Relaxed structures from a DFT study of the Ga vacancy at the threading edge (a-type) dislocation in GaN (P63mc)

They can include metastable forms and reference structures, such as a clean host or a free molecule. Learned potentials proposed many of the starting structures, and made any amorphous part.

The defect in the dipole's cell (Ga339N340, charge -3), relaxed in r2SCAN:
679
Lattice="27.1054 0 -0.0001 1.511 27.6512 -0.0001 0 0 10.3674" pbc="T T T"
Ga 12.823 1.766 -0.001
Ga 17.88 4.293 -0.001
Ga 7.87 4.748 0
Ga 19.522 7.014 0.002
Ga 22.721 7.033 0
Ga 16.334 7.08 0.001
Ga 13.168 7.217 -0.001
Ga 10.045 7.406 0
Ga 17.975 9.812 0.007
Ga 21.075 9.772 0.005
Ga 24.168 9.847 0.003
Ga 14.915 9.956 0.007
Ga 27.196 10.046 0.002
Ga 11.9 10.142 0.006
Ga 3.013 10.377 -0.001
Ga 8.973 10.423 0.001
Ga 19.521 12.546 0.007
Ga 22.582 12.561 0.002
Ga 16.505 12.71 0.01
Ga 25.587 12.767 0
Ga 13.511 12.912 0.008
Ga 1.443 13.062 0.001
Ga 10.534 13.135 0.007
Ga 4.452 13.271 0.004
Ga 7.518 13.294 0.006
Ga 18.07 15.443 0.019
Ga 15.098 15.683 0.01
Ga 12.095 15.876 0.01
Ga 2.891 15.98 0.004
Ga 9.055 16.023 0.009
Ga 5.97 16.062 0.006
Ga 16.767 18.436 0.018
Ga 13.731 18.616 0.012
Ga 1.253 18.687 0
Ga 4.37 18.799 0.003
Ga 7.511 18.82 0.006
Ga 10.641 18.753 0.009
Ga 23.126 21.119 0.016
Ga 15.633 21.282 0.017
Ga 12.369 21.446 0.006
Ga 9.128 21.541 0.003
Ga 5.886 21.556 0.001
Ga 17.554 23.878 0.009
Ga 14.167 24.067 0.002
Ga 10.821 24.221 0
Ga 15.95 26.654 0.002
Ga 12.563 26.831 0
Ga 19.675 18.127 0.052
Ga 18.955 21.087 0.092
N 21.079 9.776 1.949
N 24.175 9.854 1.946
N 27.211 10.059 1.945
N 3.036 10.382 1.928
N 8.945 10.428 1.931
N 5.989 10.657 1.907
N 19.528 12.552 1.941
N 22.581 12.564 1.936
N 25.581 12.781 1.94
N 1.436 13.074 1.94
N 10.538 13.147 1.946
N 4.439 13.3 1.935
N 7.529 13.322 1.937
N 21.049 15.238 1.91
N 18.084 15.472 1.95
N 24.012 15.479 1.924
N 26.966 15.789 1.938
N 2.882 15.995 1.942
N 9.064 16.038 1.948
N 5.97 16.073 1.946
N 22.44 18.119 1.893
N 19.727 18.211 1.95
N 16.76 18.46 1.949
N 25.326 18.496 1.923
N 1.26 18.694 1.94
N 4.373 18.8 1.947
N 26.459 21.31 1.947
N 19.52 1.537 1.962
N 16.191 1.596 1.964
N 22.855 1.576 1.961
N 12.82 1.75 1.964
N 26.241 1.716 1.961
N 2.553 1.901 1.964
N 9.426 1.923 1.966
N 5.994 2.082 1.972
N 17.881 4.285 1.961
N 21.164 4.268 1.959
N 24.47 4.336 1.959
N 14.587 4.381 1.962
N 0.724 4.492 1.962
N 11.247 4.543 1.965
N 4.162 4.707 1.97
N 7.824 4.731 1.972
N 19.524 7.013 1.957
N 22.734 7.031 1.955
N 16.323 7.083 1.958
N 25.956 7.145 1.955
N 13.123 7.226 1.96
N 2.091 7.364 1.954
N 9.896 7.425 1.957
N 5.213 7.801 1.956
N 6.782 7.814 1.957
N 17.978 9.819 1.952
N 14.911 9.972 1.955
N 11.882 10.16 1.952
N 16.516 12.729 1.952
N 13.517 12.932 1.953
N 15.104 15.704 1.953
N 12.101 15.89 1.952
N 13.726 18.624 1.954
N 7.514 18.82 1.951
N 10.642 18.757 1.953
N 18.858 21.127 1.979
N 23.112 21.062 1.963
N 15.601 21.276 1.966
N 12.359 21.436 1.96
N 2.633 21.468 1.952
N 5.887 21.542 1.955
N 9.126 21.529 1.958
N 21.031 23.669 1.971
N 24.507 23.849 1.961
N 17.529 23.887 1.969
N 14.156 24.049 1.963
N 27.926 24.056 1.956
N 4.185 24.208 1.958
N 10.819 24.2 1.962
N 7.506 24.257 1.96
N 19.349 26.473 1.967
N 22.71 26.466 1.965
N 15.944 26.64 1.966
N 26.121 26.615 1.961
N 2.429 26.798 1.96
N 12.561 26.808 1.964
N 5.826 26.956 1.964
N 9.183 26.959 1.965
Ga 21.66 19.774 2.49
Ga 17.847 0.676 2.59
Ga 21.191 0.67 2.588
Ga 14.473 0.825 2.592
Ga 24.575 0.807 2.588
Ga 0.88 0.987 2.589
Ga 11.089 0.998 2.592
Ga 4.305 1.163 2.588
Ga 7.682 1.167 2.589
Ga 16.215 3.44 2.592
Ga 19.519 3.381 2.592
Ga 22.83 3.419 2.59
Ga 12.882 3.589 2.592
Ga 26.181 3.554 2.59
Ga 2.48 3.742 2.593
Ga 9.502 3.767 2.595
Ga 5.995 3.961 2.596
Ga 17.907 6.124 2.595
Ga 21.135 6.106 2.594
Ga 14.685 6.221 2.595
Ga 24.375 6.172 2.592
Ga 0.529 6.325 2.591
Ga 11.452 6.381 2.593
Ga 3.818 6.526 2.593
Ga 8.179 6.552 2.595
Ga 19.519 8.849 2.598
Ga 16.401 8.922 2.6
Ga 22.652 8.865 2.597
Ga 25.761 8.976 2.597
Ga 13.328 9.069 2.6
Ga 1.701 9.186 2.598
Ga 10.296 9.254 2.601
Ga 4.612 9.555 2.594
Ga 7.381 9.574 2.594
Ga 21.059 11.604 2.597
Ga 17.979 11.652 2.601
Ga 24.138 11.682 2.595
Ga 14.957 11.82 2.601
Ga 27.151 11.901 2.593
Ga 11.956 12.011 2.599
Ga 3.007 12.202 2.595
Ga 8.979 12.249 2.598
Ga 5.99 12.412 2.597
Ga 19.51 14.371 2.596
Ga 22.584 14.378 2.59
Ga 16.532 14.579 2.6
Ga 25.574 14.617 2.587
Ga 13.548 14.786 2.599
Ga 1.43 14.907 2.592
Ga 10.543 14.982 2.599
Ga 4.444 15.106 2.598
Ga 7.512 15.129 2.6
Ga 21.023 17.021 2.569
Ga 18.182 17.345 2.587
Ga 23.979 17.302 2.577
Ga 15.2 17.561 2.6
Ga 26.904 17.631 2.586
Ga 12.151 17.733 2.598
Ga 2.843 17.822 2.593
Ga 5.95 17.898 2.596
Ga 9.067 17.865 2.598
Ga 17.226 20.281 2.572
Ga 24.896 20.295 2.559
Ga 13.943 20.459 2.588
Ga 28.148 20.517 2.579
Ga 4.282 20.631 2.588
Ga 10.723 20.592 2.592
Ga 7.507 20.654 2.592
Ga 19.2 22.877 2.588
Ga 22.816 22.903 2.586
Ga 15.803 23.105 2.585
Ga 26.271 23.138 2.581
Ga 2.539 23.303 2.584
Ga 12.456 23.273 2.589
Ga 5.858 23.38 2.588
Ga 9.152 23.369 2.59
Ga 21.024 25.552 2.586
Ga 17.606 25.71 2.591
Ga 24.445 25.699 2.583
Ga 14.218 25.885 2.59
Ga 27.866 25.894 2.585
Ga 10.844 26.045 2.59
Ga 4.158 26.052 2.587
Ga 7.506 26.105 2.588
N 21.678 19.899 4.441
N 17.911 6.132 4.548
N 21.128 6.116 4.547
N 14.71 6.224 4.548
N 24.349 6.182 4.545
N 0.448 6.323 4.541
N 11.537 6.372 4.544
N 3.563 6.493 4.523
N 8.441 6.518 4.525
N 19.516 8.845 4.543
N 16.404 8.912 4.544
N 22.645 8.863 4.54
N 25.745 8.969 4.538
N 13.344 9.052 4.543
N 1.663 9.17 4.534
N 10.337 9.233 4.538
N 4.541 9.544 4.506
N 7.456 9.563 4.508
N 17.97 11.634 4.54
N 21.058 11.592 4.536
N 24.144 11.67 4.533
N 14.944 11.793 4.543
N 27.159 11.885 4.534
N 11.949 11.989 4.543
N 3.005 12.197 4.527
N 8.983 12.243 4.532
N 5.992 12.378 4.518
N 19.503 14.346 4.528
N 22.591 14.361 4.52
N 16.503 14.534 4.538
N 25.586 14.599 4.525
N 13.529 14.758 4.545
N 1.441 14.893 4.532
N 10.531 14.967 4.541
N 4.452 15.087 4.533
N 7.504 15.11 4.535
N 21.044 17.001 4.488
N 18.095 17.245 4.516
N 23.982 17.288 4.501
N 15.17 17.527 4.546
N 26.907 17.612 4.529
N 12.135 17.715 4.546
N 2.846 17.808 4.537
N 5.947 17.888 4.541
N 9.056 17.853 4.544
N 17.15 20.256 4.541
N 24.895 20.297 4.516
N 28.15 20.518 4.538
N 4.281 20.633 4.544
N 10.714 20.591 4.55
N 7.502 20.655 4.548
N 26.275 23.162 4.548
N 2.541 23.322 4.548
N 5.858 23.394 4.55
N 27.87 25.928 4.55
N 17.844 0.705 4.557
N 21.193 0.701 4.555
N 24.577 0.843 4.551
N 14.472 0.853 4.556
N 0.88 1.02 4.553
N 11.09 1.025 4.557
N 4.309 1.198 4.559
N 7.679 1.199 4.56
N 19.518 3.402 4.553
N 22.827 3.443 4.551
N 16.217 3.461 4.553
N 12.891 3.606 4.554
N 26.172 3.58 4.551
N 2.464 3.761 4.558
N 9.519 3.781 4.56
N 5.997 4.026 4.571
N 13.924 20.455 4.55
N 19.218 22.964 4.563
N 22.835 22.95 4.557
N 15.796 23.131 4.558
N 12.449 23.29 4.554
N 9.148 23.381 4.552
N 21.028 25.588 4.563
N 17.606 25.745 4.559
N 24.454 25.743 4.55
N 14.214 25.915 4.556
N 4.162 26.081 4.552
N 7.505 26.127 4.554
N 10.839 26.071 4.556
N 20.308 19.868 4.99
Ga 4.886 7.714 5.089
Ga 7.113 7.733 5.091
Ga 22.401 18.136 5.141
Ga 18.88 21.112 5.116
Ga 23.16 21.11 5.134
Ga 16.188 1.614 5.182
Ga 19.518 1.553 5.181
Ga 22.855 1.599 5.18
Ga 26.241 1.744 5.179
Ga 12.822 1.767 5.183
Ga 2.551 1.926 5.179
Ga 9.43 1.942 5.181
Ga 5.995 2.116 5.178
Ga 17.881 4.293 5.183
Ga 21.161 4.279 5.182
Ga 24.464 4.348 5.179
Ga 14.592 4.388 5.181
Ga 0.707 4.5 5.176
Ga 11.265 4.545 5.178
Ga 4.12 4.726 5.182
Ga 7.869 4.748 5.184
Ga 19.522 7.014 5.185
Ga 22.721 7.033 5.183
Ga 16.334 7.08 5.185
Ga 25.912 7.142 5.181
Ga 13.168 7.217 5.183
Ga 1.946 7.349 5.181
Ga 10.045 7.406 5.183
Ga 17.975 9.812 5.191
Ga 21.075 9.772 5.189
Ga 24.168 9.848 5.188
Ga 14.914 9.955 5.19
Ga 27.195 10.047 5.186
Ga 11.9 10.142 5.19
Ga 3.013 10.377 5.183
Ga 8.972 10.423 5.185
Ga 5.992 10.579 5.173
Ga 19.522 12.547 5.192
Ga 22.581 12.562 5.188
Ga 16.503 12.708 5.19
Ga 25.587 12.77 5.183
Ga 13.51 12.912 5.191
Ga 1.442 13.062 5.184
Ga 10.534 13.135 5.19
Ga 4.452 13.271 5.187
Ga 7.518 13.294 5.189
Ga 21.041 15.257 5.19
Ga 18.062 15.442 5.188
Ga 24.01 15.472 5.176
Ga 15.097 15.683 5.191
Ga 26.972 15.774 5.18
Ga 12.094 15.876 5.192
Ga 2.89 15.98 5.187
Ga 9.054 16.023 5.192
Ga 5.97 16.062 5.189
Ga 19.652 18.097 5.186
Ga 16.765 18.438 5.191
Ga 25.307 18.486 5.176
Ga 13.727 18.617 5.191
Ga 1.253 18.688 5.182
Ga 4.369 18.799 5.186
Ga 7.51 18.82 5.189
Ga 10.639 18.753 5.191
Ga 15.613 21.282 5.176
Ga 26.459 21.326 5.164
Ga 12.363 21.446 5.184
Ga 2.631 21.485 5.177
Ga 9.126 21.541 5.185
Ga 5.886 21.556 5.182
Ga 21.012 23.702 5.19
Ga 17.544 23.894 5.189
Ga 24.513 23.9 5.181
Ga 14.163 24.07 5.183
Ga 27.927 24.09 5.178
Ga 4.187 24.236 5.18
Ga 10.819 24.222 5.183
Ga 7.507 24.28 5.182
Ga 19.343 26.495 5.181
Ga 22.71 26.492 5.178
Ga 15.947 26.659 5.185
Ga 26.124 26.652 5.178
Ga 2.432 26.831 5.179
Ga 12.562 26.833 5.183
Ga 5.831 26.986 5.179
Ga 9.18 26.986 5.181
N 19.519 1.537 7.146
N 16.191 1.595 7.148
N 22.855 1.577 7.145
N 26.244 1.722 7.144
N 12.82 1.75 7.148
N 2.555 1.904 7.147
N 9.425 1.925 7.15
N 17.881 4.285 7.144
N 21.163 4.268 7.143
N 24.47 4.337 7.143
N 14.587 4.38 7.146
N 0.725 4.494 7.145
N 11.247 4.543 7.149
N 19.524 7.013 7.14
N 22.734 7.032 7.139
N 16.323 7.082 7.142
N 25.955 7.146 7.139
N 13.122 7.224 7.143
N 2.091 7.365 7.137
N 9.896 7.424 7.141
N 5.213 7.801 7.14
N 6.782 7.814 7.141
N 17.978 9.82 7.136
N 21.079 9.779 7.132
N 24.173 9.858 7.131
N 14.908 9.965 7.137
N 27.212 10.058 7.129
N 11.88 10.157 7.135
N 3.036 10.381 7.112
N 8.944 10.427 7.115
N 5.989 10.656 7.091
N 19.529 12.56 7.126
N 22.576 12.576 7.121
N 16.507 12.712 7.133
N 25.583 12.778 7.122
N 13.513 12.927 7.136
N 1.437 13.071 7.123
N 10.536 13.145 7.13
N 4.439 13.298 7.119
N 7.528 13.321 7.121
N 21.042 15.286 7.106
N 18.05 15.431 7.123
N 24.02 15.472 7.106
N 15.091 15.693 7.136
N 26.971 15.785 7.121
N 12.094 15.888 7.135
N 2.884 15.993 7.125
N 9.061 16.037 7.132
N 5.97 16.072 7.129
N 19.563 18.077 7.108
N 22.476 18.141 7.053
N 16.707 18.447 7.134
N 25.355 18.5 7.113
N 13.696 18.626 7.135
N 1.276 18.694 7.124
N 4.378 18.8 7.131
N 7.512 18.821 7.134
N 10.63 18.759 7.136
N 18.583 21.164 7.083
N 23.45 21.169 7.07
N 15.509 21.297 7.134
N 26.558 21.333 7.12
N 12.329 21.444 7.14
N 2.664 21.475 7.132
N 5.894 21.545 7.137
N 9.119 21.532 7.14
N 24.542 23.893 7.145
N 14.144 24.059 7.146
N 27.943 24.071 7.139
N 4.191 24.213 7.141
N 10.814 24.204 7.145
N 7.507 24.261 7.144
N 22.711 26.465 7.149
N 15.943 26.639 7.149
N 26.131 26.629 7.144
N 2.434 26.804 7.143
N 12.559 26.811 7.147
N 5.827 26.959 7.147
N 9.182 26.962 7.149
N 5.995 2.083 7.155
N 4.163 4.708 7.154
N 7.824 4.731 7.156
N 21.031 23.644 7.162
N 17.516 23.888 7.154
N 19.349 26.468 7.151
Ga 19.923 19.934 7.579
Ga 23.994 17.297 7.746
Ga 22.137 19.961 7.695
Ga 17.848 0.673 7.774
Ga 21.189 0.67 7.772
Ga 14.473 0.825 7.776
Ga 24.579 0.815 7.772
Ga 0.882 0.992 7.773
Ga 11.088 1 7.776
Ga 4.306 1.165 7.771
Ga 7.682 1.169 7.773
Ga 16.216 3.439 7.776
Ga 19.519 3.38 7.775
Ga 22.829 3.42 7.774
Ga 12.882 3.589 7.776
Ga 26.182 3.558 7.774
Ga 2.48 3.744 7.777
Ga 9.502 3.767 7.779
Ga 5.996 3.962 7.779
Ga 17.907 6.124 7.779
Ga 21.135 6.106 7.777
Ga 14.686 6.22 7.778
Ga 24.374 6.173 7.776
Ga 0.529 6.327 7.774
Ga 11.451 6.38 7.777
Ga 3.818 6.526 7.776
Ga 8.178 6.552 7.779
Ga 19.52 8.849 7.782
Ga 16.402 8.921 7.784
Ga 22.651 8.867 7.781
Ga 25.759 8.978 7.781
Ga 13.326 9.065 7.784
Ga 1.701 9.186 7.782
Ga 10.295 9.252 7.785
Ga 4.612 9.554 7.778
Ga 7.381 9.573 7.778
Ga 21.058 11.608 7.78
Ga 17.981 11.653 7.784
Ga 24.134 11.689 7.778
Ga 14.95 11.809 7.785
Ga 27.152 11.899 7.777
Ga 11.952 12.008 7.783
Ga 3.008 12.201 7.779
Ga 8.977 12.248 7.782
Ga 5.99 12.411 7.781
Ga 19.512 14.382 7.779
Ga 22.574 14.396 7.772
Ga 16.507 14.549 7.786
Ga 25.578 14.611 7.771
Ga 13.536 14.779 7.784
Ga 1.434 14.903 7.776
Ga 10.538 14.979 7.783
Ga 4.446 15.104 7.781
Ga 7.511 15.127 7.783
Ga 21.03 17.096 7.756
Ga 18.064 17.253 7.805
Ga 15.151 17.547 7.783
Ga 26.923 17.624 7.77
Ga 12.131 17.729 7.783
Ga 2.852 17.819 7.777
Ga 5.951 17.897 7.78
Ga 9.06 17.864 7.782
Ga 17.018 20.276 7.789
Ga 25.05 20.319 7.763
Ga 13.886 20.461 7.778
Ga 28.199 20.521 7.766
Ga 4.296 20.631 7.772
Ga 10.706 20.593 7.777
Ga 7.506 20.654 7.776
Ga 19.156 22.887 7.78
Ga 22.879 22.92 7.758
Ga 15.778 23.115 7.771
Ga 26.296 23.152 7.759
Ga 2.549 23.308 7.767
Ga 12.446 23.277 7.773
Ga 5.861 23.383 7.772
Ga 9.15 23.371 7.774
Ga 21.026 25.542 7.768
Ga 17.603 25.713 7.777
Ga 24.458 25.722 7.77
Ga 14.214 25.891 7.776
Ga 27.873 25.904 7.77
Ga 10.842 26.048 7.774
Ga 4.161 26.056 7.771
Ga 7.506 26.108 7.772
N 17.844 0.704 9.74
N 21.193 0.701 9.739
N 24.577 0.843 9.736
N 14.474 0.85 9.74
N 0.88 1.02 9.738
N 11.09 1.024 9.741
N 4.309 1.197 9.743
N 7.679 1.199 9.744
N 19.518 3.401 9.736
N 22.827 3.443 9.735
N 16.217 3.46 9.737
N 12.892 3.605 9.738
N 26.172 3.579 9.735
N 2.464 3.761 9.742
N 9.519 3.78 9.744
N 17.911 6.132 9.732
N 21.128 6.116 9.731
N 14.71 6.224 9.731
N 24.349 6.182 9.729
N 0.448 6.322 9.725
N 11.537 6.372 9.728
N 3.563 6.493 9.707
N 8.441 6.517 9.709
N 19.516 8.844 9.727
N 16.403 8.912 9.728
N 22.645 8.862 9.724
N 25.745 8.968 9.721
N 13.345 9.052 9.727
N 1.664 9.17 9.718
N 10.337 9.233 9.722
N 4.541 9.544 9.69
N 7.456 9.563 9.692
N 17.969 11.633 9.723
N 21.058 11.591 9.719
N 24.145 11.669 9.716
N 14.945 11.794 9.728
N 27.16 11.883 9.718
N 11.949 11.989 9.727
N 3.005 12.197 9.711
N 8.984 12.243 9.715
N 5.992 12.378 9.702
N 19.499 14.342 9.708
N 22.593 14.359 9.701
N 16.507 14.537 9.726
N 25.59 14.595 9.71
N 13.53 14.757 9.729
N 1.442 14.892 9.716
N 10.532 14.967 9.725
N 4.452 15.087 9.717
N 7.504 15.11 9.719
N 21.036 17.001 9.667
N 18.11 17.251 9.731
N 23.985 17.279 9.678
N 15.172 17.525 9.729
N 26.908 17.611 9.713
N 12.137 17.715 9.731
N 2.847 17.808 9.721
N 5.947 17.889 9.725
N 9.057 17.853 9.728
N 20.255 19.842 9.691
N 21.803 19.843 9.723
N 17.176 20.253 9.746
N 24.888 20.305 9.73
N 13.933 20.455 9.741
N 28.149 20.519 9.729
N 4.281 20.633 9.73
N 10.717 20.591 9.736
N 7.503 20.655 9.733
N 19.227 22.934 9.744
N 22.839 22.943 9.734
N 15.799 23.125 9.74
N 26.278 23.161 9.729
N 2.542 23.322 9.732
N 12.451 23.289 9.738
N 5.858 23.394 9.734
N 9.149 23.381 9.736
N 21.029 25.59 9.743
N 17.609 25.736 9.744
N 24.454 25.743 9.739
N 14.215 25.913 9.741
N 27.871 25.928 9.735
N 4.163 26.081 9.737
N 7.505 26.126 9.738
N 10.839 26.07 9.74
N 5.997 4.026 9.755
Ga 4.886 7.714 10.273
Ga 7.113 7.733 10.275
Ga 22.407 18.095 10.349
Ga 16.188 1.613 10.366
Ga 19.518 1.553 10.365
Ga 22.855 1.599 10.363
Ga 26.241 1.743 10.364
Ga 2.551 1.926 10.364
Ga 9.43 1.942 10.366
Ga 5.995 2.116 10.362
Ga 21.161 4.278 10.366
Ga 24.464 4.348 10.363
Ga 14.592 4.387 10.365
Ga 0.707 4.5 10.36
Ga 11.266 4.545 10.362
Ga 4.12 4.726 10.366
Ga 25.912 7.142 10.364
Ga 1.946 7.349 10.364
Ga 5.992 10.579 10.357
Ga 21.04 15.254 10.358
Ga 24.013 15.467 10.358
Ga 26.972 15.774 10.365
Ga 25.304 18.481 10.357
Ga 26.454 21.328 10.361
Ga 2.63 21.485 10.365
Ga 21.013 23.706 10.361
Ga 24.512 23.894 10.36
Ga 27.926 24.089 10.361
Ga 4.187 24.235 10.364
Ga 7.507 24.279 10.366
Ga 19.343 26.494 10.365
Ga 22.709 26.493 10.362
Ga 26.124 26.651 10.364
Ga 2.431 26.831 10.363
Ga 5.831 26.986 10.363
Ga 9.18 26.985 10.365
